Relaxed crystal structures

Cu2Hg2O5 (P4/mmm), relaxed in r2SCAN+rVV10:
{"group": "P4/mmm", "cell": {"a": 5.435, "c": 3.52}, "sites": [["Cu", "1a", 0, 0, 0], ["Cu", "1c", 0.5, 0.5, 0], ["Hg", "2e", 0, 0.5, 0.5], ["O", "1b", 0, 0, 0.5], ["O", "4j", 0.262, 0.262, 0]]}

Cu2Hg2O5 (P42/m), relaxed in r2SCAN+rVV10:
{"group": "P4_2/m", "cell": {"a": 6.559, "c": 5.223}, "sites": [["Hg", "4j", 0.2574, 0.0954, 0], ["Cu", "4j", 0.3452, 0.6147, 0], ["O", "8k", 0.2205, 0.4685, 0.2577], ["O", "2e", 0, 0, 0.25]]}

Cu2Hg2O5 (I41/a), relaxed in r2SCAN+rVV10:
{"group": "I4_1/a", "origin": 2, "cell": {"a": 6.983, "c": 9.538}, "sites": [["Cu", "8c", 0, 0, 0], ["Hg", "8d", 0, 0, 0.5], ["O", "4b", 0, 0.25, 0.625], ["O", "16f", 0.2085, 0.0813, 0.1036]]}

Cu2HgO4 (I41/a), no spin, relaxed in r2SCAN+rVV10:
{"group": "I4_1/a", "origin": 2, "cell": {"a": 5.724, "c": 9.342}, "sites": [["Cu", "8c", 0, 0, 0], ["Hg", "4b", 0, 0.25, 0.625], ["O", "16f", 0.2725, 0.1136, 0.074]]}

Cu2Hg2O5 (P-1), relaxed in r2SCAN+rVV10:
{"group": "P-1", "cell": {"a": 5.915, "b": 6.159, "c": 20.418, "alpha": 92.81, "beta": 97.24, "gamma": 61.33}, "sites": [["Cu", "1a", 0, 0, 0], ["Cu", "1c", 0, 0.5, 0], ["Cu", "1e", 0.5, 0.5, 0], ["Cu", "1h", 0.5, 0.5, 0.5], ["Cu", "2i", 0.1821, 0.7262, 0.119], ["Cu", "2i", 0.3736, 0.4398, 0.2376], ["Cu", "2i", 0.361, 0.9465, 0.2396], ["Cu", "2i", 0.8735, 0.9394, 0.2368], ["Hg", "2i", 0.5126, 0.0407, 0.0891], ["Hg", "2i", 0.8541, 0.4066, 0.1497], ["Hg", "2i", 0.8398, 0.4964, 0.3356], ["Hg", "2i", 0.4791, 0.2252, 0.3722], ["Hg", "2i", 0.1487, 0.8545, 0.3801], ["Hg", "2i", 0.8366, 0.8192, 0.4884], ["O", "2i", 0.6441, 0.1656, 0.991], ["O", "2i", 0.0258, 0.2459, 0.0481], ["O", "2i", 0.918, 0.6837, 0.0744], ["O", "2i", 0.4339, 0.456, 0.082], ["O", "2i", 0.449, 0.7641, 0.1648], ["O", "2i", 0.9297, 0.9991, 0.1553], ["O", "2i", 1.0204, 0.6095, 0.2228], ["O", "2i", 0.7262, 0.2747, 0.2503], ["O", "2i", 0.3991, 0.6842, 0.2868], ["O", "2i", 0.3485, 0.1931, 0.1912], ["O", "2i", 0.235, 0.1363, 0.3127], ["O", "2i", 0.8216, 0.8833, 0.3184], ["O", "2i", 0.6845, 0.361, 0.4297], ["O", "2i", 0.3973, 0.8277, 0.4675], ["O", "2i", 1.0685, 0.5194, 0.4322]]}

Cu2Hg2O5 (P-1), relaxed in r2SCAN+rVV10:
{"group": "P-1", "cell": {"a": 5.875, "b": 6.188, "c": 27.576, "alpha": 93.67, "beta": 93.79, "gamma": 61.96}, "sites": [["Cu", "1a", 0, 0, 0], ["Cu", "1h", 0.5, 0.5, 0.5], ["Cu", "2i", 0.1508, 0.7454, 0.0876], ["Cu", "2i", 0.1512, 0.2453, 0.0873], ["Cu", "2i", 0.6505, 0.2451, 0.0878], ["Cu", "2i", 0.2986, 0.4918, 0.1752], ["Cu", "2i", 0.452, 0.2288, 0.2629], ["Cu", "2i", 0.4444, 0.7352, 0.2637], ["Cu", "2i", 0.9628, 0.7306, 0.2631], ["Hg", "2i", 0.6614, 0.6873, 0.0221], ["Hg", "2i", 0.6396, 0.8015, 0.1534], ["Hg", "2i", 0.9612, 0.1781, 0.1966], ["Hg", "2i", 0.9048, 0.2953, 0.3273], ["Hg", "2i", 0.5359, 1.0084, 0.3666], ["Hg", "2i", 0.2318, 0.6222, 0.3731], ["Hg", "2i", 0.8232, 0.6897, 0.4493], ["Hg", "2i", 0.114, 1.0666, 0.4484], ["O", "2i", 0.7974, 0.9113, 0.0814], ["O", "2i", 0.5042, 0.5792, 0.0942], ["O", "2i", 0.169, 0.9975, 0.1224], ["O", "2i", 0.134, 0.4934, 0.0523], ["O", "2i", 0.0469, 0.4389, 0.1424], ["O", "2i", 0.2544, 0.052, 0.032], ["O", "2i", 0.5603, 0.2164, 0.1483], ["O", "2i", 0.7412, 0.2747, 0.0276], ["O", "2i", 0.5531, 0.5396, 0.2087], ["O", "2i", 0.0357, 0.7692, 0.2015], ["O", "2i", 0.1024, 0.3994, 0.2534], ["O", "2i", 0.8032, 0.0683, 0.2699], ["O", "2i", 0.4697, 0.4809, 0.2992], ["O", "2i", 0.437, 0.9765, 0.228], ["O", "2i", 0.3048, 0.9406, 0.3162], ["O", "2i", 0.9014, 0.6983, 0.3245], ["O", "2i", 0.727, 0.0429, 0.4289], ["O", "2i", 0.0743, 0.3412, 0.3966], ["O", "2i", 0.3963, 0.6857, 0.4434], ["O", "2i", 0.1666, 0.5985, 0.5119]]}

Cu2Hg2O5 (P1), relaxed in r2SCAN+rVV10:
{"group": "P1", "cell": {"a": 5.755, "b": 6.183, "c": 20.768, "alpha": 89.98, "beta": 86.35, "gamma": 62.38}, "sites": [["Cu", "1a", 0, 0, 0], ["Cu", "1a", -0.0007, 0.5004, 0.0006], ["Cu", "1a", 0.4999, 0.5008, -0.0005], ["Cu", "1a", 0.1026, 0.7414, 0.1178], ["Cu", "1a", 0.8997, 0.2584, 0.8825], ["Cu", "1a", 0.2057, 0.4811, 0.2346], ["Cu", "1a", 0.7942, 0.5264, 0.765], ["Cu", "1a", 0.2081, 0.9842, 0.2325], ["Cu", "1a", 0.8016, 0.0187, 0.7648], ["Cu", "1a", 0.703, 0.9827, 0.2369], ["Cu", "1a", 0.2885, 0.0275, 0.7651], ["Cu", "1a", 0.2808, 0.2134, 0.3591], ["Hg", "1a", 0.4542, 0.0568, 0.0863], ["Hg", "1a", 0.5482, 0.9462, 0.9111], ["Hg", "1a", 0.7522, 0.4279, 0.1471], ["Hg", "1a", 0.2497, 0.575, 0.8519], ["Hg", "1a", 0.6293, 0.5383, 0.3286], ["Hg", "1a", 0.3928, 0.4654, 0.6715], ["Hg", "1a", 0.7767, 0.7691, 0.6228], ["Hg", "1a", 0.9329, 0.8962, 0.3738], ["Hg", "1a", 0.1135, 0.103, 0.6214], ["Hg", "1a", 0.2542, 0.6288, 0.5027], ["Hg", "1a", 0.5378, 1.0055, 0.4864], ["Hg", "1a", 0.9033, 0.3177, 0.4802], ["O", "1a", 0.6465, 0.1684, 0.9908], ["O", "1a", 0.3533, 0.8323, 0.0089], ["O", "1a", 0.9993, 0.2496, 0.0473], ["O", "1a", -0.0002, 0.7498, 0.9537], ["O", "1a", 0.8649, 0.6914, 0.0745], ["O", "1a", 0.1348, 0.3082, 0.9276], ["O", "1a", 0.3806, 0.4694, 0.081], ["O", "1a", 0.6189, 0.5317, 0.9185], ["O", "1a", 0.3441, 0.7923, 0.1596], ["O", "1a", 0.6613, 0.2114, 0.838], ["O", "1a", 0.8244, 1.0131, 0.1561], ["O", "1a", 0.181, -0.0174, 0.847], ["O", "1a", 0.8504, 0.6516, 0.2281], ["O", "1a", 0.1399, 0.3544, 0.7798], ["O", "1a", 0.5568, 0.3137, 0.2461], ["O", "1a", 0.4461, 0.6931, 0.753], ["O", "1a", 0.2177, 0.7287, 0.2795], ["O", "1a", 0.792, 0.2759, 0.7181], ["O", "1a", 0.2057, 0.2349, 0.1862], ["O", "1a", 0.7934, 0.7743, 0.8124], ["O", "1a", 0.0647, 0.1835, 0.3038], ["O", "1a", 0.9747, 0.8071, 0.6961], ["O", "1a", 0.5858, 0.958, 0.3209], ["O", "1a", 0.3909, 0.0713, 0.6837], ["O", "1a", 0.4821, 0.2579, 0.4174], ["O", "1a", -0.0313, 0.466, 0.3967], ["O", "1a", 0.2785, 0.8085, 0.4206], ["O", "1a", 0.2376, 0.4342, 0.5801], ["O", "1a", 0.6054, 0.7229, 0.544], ["O", "1a", 0.868, 0.1139, 0.5525]]}

Cu2Hg2O5 (P-1), relaxed in r2SCAN+rVV10:
{"group": "P-1", "cell": {"a": 15.007, "b": 3.513, "c": 5.648, "alpha": 96.13, "beta": 119.21, "gamma": 75.21}, "sites": [["Cu", "2i", 0.0953, 0.0645, 0.0552], ["Cu", "2i", 0.2733, 0.2188, 0.121], ["Hg", "1g", 0, -0.5, 0.5], ["Hg", "1f", 0.5, 0, 0.5], ["Hg", "2i", 0.2878, -0.3407, 0.6597], ["O", "2i", 0.6561, -0.114, 0.0686], ["O", "2i", 0.8316, 0, 0.1287], ["O", "2i", 0.0191, 0.083, 0.2344], ["O", "2i", 0.201, 0.2823, 0.3119], ["O", "2i", 0.3719, 0.4512, 0.388]]}

Cu2HgO4 (P-1), no spin, relaxed in r2SCAN+rVV10:
{"group": "P-1", "cell": {"a": 5.408, "b": 3.553, "c": 5.535, "alpha": 93.89, "beta": 105.3, "gamma": 61.99}, "sites": [["Cu", "2i", 0.2643, 0.9728, 0.0098], ["Hg", "1g", 0, 0.5, 0.5], ["O", "2i", 0.0351, 0.0691, 0.223], ["O", "2i", 0.5241, 0.1149, 0.2096]]}

Cu2Hg2O5 (P2/c), relaxed in r2SCAN+rVV10:
{"group": "P2/c", "cell": {"a": 6.286, "b": 3.808, "c": 11.189, "beta": 108.64}, "sites": [["Cu", "4g", 0.9246, 0.0321, 0.1021], ["Hg", "2b", 0.5, 0.5, 0], ["Hg", "2f", 0.5, 0.9486, 0.25], ["O", "2e", 0, 0.2643, 0.25], ["O", "4g", 0.658, -0.1116, 0.1197], ["O", "4g", 0.8294, 0.854, 0.9404]]}

Cu2Hg2O5 (Pna21), relaxed in r2SCAN+rVV10:
{"group": "Pna2_1", "cell": {"a": 10.243, "b": 3.44, "c": 12.621}, "sites": [["Cu", "4a", 0.0123, 0.1108, 0], ["Cu", "4a", 0.2362, 0.3956, 0.0936], ["Hg", "4a", 0.0382, 0.4043, 0.7302], ["Hg", "4a", 0.2091, 0.3787, 0.3741], ["O", "4a", 0.0514, 0.8987, 0.366], ["O", "4a", 0.0866, 0.1361, 0.1328], ["O", "4a", 0.1269, 0.1874, 0.5432], ["O", "4a", 0.1596, 0.3751, 0.9624], ["O", "4a", 0.189, 0.892, 0.7237]]}
